Relaxed structures: P63/mmc Ho(10-11) on F-43m BAs(110)

5 cells of Ho(10-11) on 7 of BAs(110), with [1-10-1] along [1-11]; the film is strained by +1.4% and −2.4% in the plane and +0.4% along its normal. The learned potential PET-MAD placed the film on the substrate, for up to three pairs of terminations. DFT then relaxed up to 6 Å on each side of the interface, with the rest of the substrate held and the rest of the film rigid, and the same atoms of each slab alone.

The strained slab of P63/mmc Ho(10-11) alone (Ho50), relaxed in r2SCAN+rVV10:
50
Lattice="-6.7606 4.7805 0 -10.1409 -9.5609 0 0 0 25.6" pbc="T T F"
Ho -11 -6.531 7.305
Ho -7.619 -5.574 7.304
Ho -11 0.162 7.306
Ho -7.619 1.118 7.304
Ho -4.239 2.074 7.305
Ho -13.473 -4.212 7.667
Ho -10.093 -3.256 7.666
Ho -6.713 -2.3 7.668
Ho -3.332 -1.344 7.667
Ho -6.712 4.393 7.667
Ho -8.9 -7.597 9.854
Ho -12.28 -1.861 9.854
Ho -8.9 -0.905 9.854
Ho -5.52 0.052 9.854
Ho -2.139 1.008 9.854
Ho -14.766 -6.126 10.3
Ho -11.386 -5.17 10.3
Ho -8.005 -4.215 10.3
Ho -4.625 -3.258 10.301
Ho -8.005 2.478 10.3
Ho -10.183 -9.527 12.584
Ho -13.563 -3.791 12.584
Ho -10.183 -2.835 12.584
Ho -6.802 -1.879 12.584
Ho -3.422 -0.922 12.584
Ho -12.654 -7.134 13.017
Ho -9.274 -6.178 13.017
Ho -5.894 -5.222 13.017
Ho -9.274 0.515 13.017
Ho -5.894 1.471 13.017
Ho -14.845 -5.763 15.408
Ho -11.465 -4.807 15.408
Ho -8.085 -3.851 15.408
Ho -4.705 -2.895 15.408
Ho -8.085 2.842 15.408
Ho -10.562 -8.137 15.864
Ho -13.943 -2.401 15.864
Ho -10.562 -1.444 15.864
Ho -7.182 -0.488 15.864
Ho -3.802 0.468 15.864
Ho -12.749 -6.734 18.085
Ho -9.369 -5.778 18.085
Ho -5.989 -4.822 18.085
Ho -9.369 0.915 18.085
Ho -5.989 1.871 18.085
Ho -15.247 -4.329 18.505
Ho -11.867 -3.373 18.505
Ho -8.486 -2.417 18.505
Ho -5.106 -1.461 18.505
Ho -1.726 -0.505 18.505
